Relaxed structures: ScCuSnS3

Films of ScCuSnS3 with (110) faces were cut to different thicknesses. Each has the bulk's composition, and bare surfaces. Indices refer to the conventional cell of the ordered crystal (Cmc21). The in-plane lattice was held at the bulk's, and all atoms relaxed.

The (110) surface of ScCuSnS3 (Cmc21), 3.6 Å film, relaxed in HSE06:
12
Lattice="6.7965 0 0 0 9.8954 0 0 0 16.3394" pbc="T T F"
S 6.101 7.938 6.103
Sn 4.761 5.764 6.433
Cu 5.746 9.743 7.374
Sc 0.861 7.305 7.839
S 4.704 1.69 8.07
S 6.666 4.986 8.059
S 1.21 0.038 8.28
S 3.172 6.638 8.269
Sc 0.218 2.357 8.5
Cu 2.13 4.795 8.965
Sn 3.115 0.816 9.907
S 1.775 2.99 10.236

The (110) surface of ScCuSnS3 (Cmc21), 3.6 Å film, relaxed in PBEsol:
12
Lattice="6.6537 0 0 0 9.6127 0 0 0 16.3394" pbc="T T F"
S 5.924 7.745 6.069
Sn 4.608 5.568 6.443
Cu 5.702 9.476 7.411
Sc 0.821 7.102 7.817
S 4.582 1.652 8.008
S 6.511 4.814 8.09
S 1.2 0.007 8.249
S 3.128 6.459 8.331
Sc 0.235 2.295 8.523
Cu 2.008 4.669 8.928
Sn 3.102 0.762 9.896
S 1.786 2.939 10.271

The (110) surface of ScCuSnS3 (Cmc21), 3.6 Å film, relaxed in r2SCAN:
12
Lattice="6.8004 0 0 0 9.8563 0 0 0 16.3394" pbc="T T F"
S 6.053 7.932 6.129
Sn 4.739 5.735 6.447
Cu 5.821 9.704 7.437
Sc 0.844 7.287 7.848
S 4.72 1.661 8.05
S 6.658 4.958 8.084
S 1.222 0.03 8.255
S 3.16 6.589 8.29
Sc 0.236 2.359 8.492
Cu 2.059 4.776 8.903
Sn 3.141 0.807 9.893
S 1.828 3.004 10.21

The (110) surface of ScCuSnS3 (Cmc21), 7.2 Å film, relaxed in HSE06:
24
Lattice="6.7965 0 0 0 9.8954 0 0 0 19.9366" pbc="T T F"
S 5.791 7.677 6.34
Cu 5.905 9.81 6.88
S 4.973 1.912 7.055
Sn 4.522 5.634 7.095
S 1.29 0.07 7.902
S 0.016 4.901 8.03
Sc 0.628 7.448 8.189
Sc 0.192 2.343 8.436
Sn 3.768 0.614 8.919
S 2.915 6.813 9.21
S 2.519 2.866 9.543
Cu 1.643 4.972 9.819
Cu 0.515 0.024 10.118
S 6.436 7.814 10.394
S 6.04 1.865 10.727
Sn 5.187 5.562 11.018
Sc 1.967 7.29 11.501
Sc 1.53 2.5 11.748
S 2.142 9.849 11.907
S 0.869 5.018 12.035
Sn 4.433 0.687 12.841
S 3.982 6.86 12.881
Cu 3.05 4.862 13.056
S 3.163 2.729 13.597

The (110) surface of ScCuSnS3 (Cmc21), 7.2 Å film, relaxed in PBEsol:
24
Lattice="6.6537 0 0 0 9.6127 0 0 0 19.9366" pbc="T T F"
S 5.464 7.491 6.455
S 4.913 1.909 7.031
Cu 5.853 9.551 7.017
Sn 4.279 5.39 7.269
S 1.336 0.03 7.882
S 0.013 4.77 8.086
Sc 0.516 7.251 8.231
Sc 0.281 2.282 8.401
Sn 3.82 0.531 8.933
S 2.824 6.611 9.286
S 2.59 2.85 9.515
Cu 1.509 4.818 9.872
Cu 0.604 0.012 10.065
S 6.176 7.656 10.422
S 5.943 1.805 10.651
Sn 4.947 5.338 11.003
Sc 1.832 7.089 11.536
Sc 1.596 2.445 11.706
S 2.1 9.577 11.851
S 0.777 4.837 12.055
Sn 4.487 0.584 12.668
Cu 2.914 4.745 12.92
S 3.854 6.715 12.906
S 3.303 2.685 13.482

The (110) surface of ScCuSnS3 (Cmc21), 7.2 Å film, relaxed in r2SCAN:
24
Lattice="6.8004 0 0 0 9.8563 0 0 0 19.9366" pbc="T T F"
S 5.679 7.687 6.422
S 5.01 1.906 7.013
Cu 5.95 9.778 6.996
Sn 4.465 5.598 7.17
S 1.302 0.048 7.904
S 0.003 4.886 8.068
Sc 0.581 7.419 8.212
Sc 0.222 2.336 8.416
Sn 3.817 0.607 8.881
S 2.896 6.754 9.238
S 2.559 2.884 9.513
Cu 1.612 4.94 9.836
Cu 0.547 0.012 10.101
S 6.401 7.812 10.424
S 6.064 1.826 10.698
Sn 5.143 5.535 11.056
Sc 1.938 7.264 11.52
Sc 1.578 2.491 11.725
S 2.156 9.814 11.869
S 0.858 4.976 12.032
Sn 4.495 0.67 12.766
Cu 3.01 4.849 12.941
S 3.949 6.834 12.924
S 3.281 2.759 13.515

The (110) surface of ScCuSnS3 (Cmc21), 10.8 Å film, relaxed in HSE06:
36
Lattice="6.7965 0 0 0 9.8954 0 0 0 23.5338" pbc="T T F"
S 5.931 7.635 6.267
Cu 5.956 9.779 6.76
S 5.032 1.89 6.884
Sn 4.371 5.761 6.949
S 1.328 0.037 7.83
Sc 0.645 7.439 8.218
Sc 0.235 2.309 8.294
S 6.514 4.945 8.269
Sn 3.843 0.664 8.805
S 3.001 6.885 9.021
S 2.513 2.881 9.407
Cu 2.188 5.05 9.97
Cu 0.483 9.882 9.997
S 6.388 7.787 10.43
S 6.1 1.906 10.527
Sn 5.384 5.312 10.665
S 2.28 9.877 11.63
Sc 1.529 2.449 11.671
S 0.958 4.93 11.904
Sc 1.709 7.396 11.863
Sn 4.65 0.364 12.869
S 3.934 6.853 13.006
S 3.646 2.839 13.104
Cu 2.754 4.934 13.537
Cu 1.05 0.102 13.564
S 0.724 7.828 14.127
S 0.236 1.937 14.513
Sn 6.19 5.611 14.729
Sc 3.003 7.257 15.239
Sc 2.593 2.491 15.316
S 3.52 9.893 15.265
S 1.909 4.985 15.704
Sn 5.663 0.814 16.584
S 5.002 6.837 16.65
Cu 4.078 4.831 16.774
S 4.103 2.687 17.267

The (110) surface of ScCuSnS3 (Cmc21), 10.8 Å film, relaxed in PBEsol:
36
Lattice="6.6537 0 0 0 9.6127 0 0 0 23.5338" pbc="T T F"
S 5.615 7.461 6.41
S 5.003 1.927 6.919
Cu 5.901 9.544 6.963
Sn 4.17 5.529 7.177
S 1.363 9.607 7.878
Sc 0.522 7.23 8.319
Sc 0.336 2.264 8.352
S 6.395 4.785 8.394
Sn 3.883 0.605 8.852
S 2.858 6.657 9.281
S 2.591 2.87 9.487
Cu 1.651 4.883 9.908
Cu 0.595 9.576 10.05
S 6.09 7.656 10.487
S 5.991 1.799 10.552
Sn 4.961 5.112 10.806
S 2.397 9.573 11.534
Sc 1.572 2.376 11.739
Sc 1.597 7.183 11.795
S 0.772 4.766 12
Sn 4.862 0.305 12.728
S 3.733 2.85 13.046
S 3.832 6.606 12.982
Cu 2.574 4.77 13.484
Cu 1.518 0.077 13.625
S 0.578 7.677 14.046
S 0.312 1.85 14.253
Sn 5.94 5.412 14.682
S 3.428 9.591 15.14
Sc 2.647 2.424 15.215
Sc 2.833 7.071 15.182
S 1.807 4.801 15.656
Sn 5.653 0.722 16.357
Cu 3.922 4.738 16.571
S 4.82 6.733 16.615
S 4.208 2.655 17.124

The (110) surface of ScCuSnS3 (Cmc21), 10.8 Å film, relaxed in r2SCAN:
36
Lattice="6.8004 0 0 0 9.8563 0 0 0 23.5338" pbc="T T F"
S 5.838 7.648 6.326
S 5.064 1.883 6.862
Cu 6.005 9.752 6.888
Sn 4.328 5.725 7.005
S 1.339 0.019 7.844
Sc 0.607 7.405 8.236
Sc 0.259 2.307 8.288
S 6.497 4.922 8.293
Sn 3.893 0.663 8.795
S 2.973 6.833 9.087
S 2.542 2.89 9.408
Cu 2.164 5.013 10.025
Cu 0.515 9.834 9.999
S 6.356 7.787 10.446
S 6.113 1.862 10.513
Sn 5.343 5.307 10.698
S 2.295 9.831 11.605
Sc 1.543 2.438 11.677
S 0.944 4.902 11.929
Sc 1.696 7.366 11.856
Sn 4.696 0.379 12.836
S 3.927 6.79 13.021
S 3.683 2.859 13.088
Cu 1.075 0.085 13.509
Cu 2.724 4.906 13.534
S 0.697 7.818 14.126
S 0.266 1.905 14.446
Sn 6.147 5.591 14.739
Sc 2.98 7.236 15.246
S 3.543 9.851 15.24
Sc 2.632 2.477 15.298
S 1.9 4.947 15.69
Sn 5.712 0.797 16.529
Cu 4.035 4.824 16.645
S 4.976 6.811 16.672
S 4.201 2.72 17.207
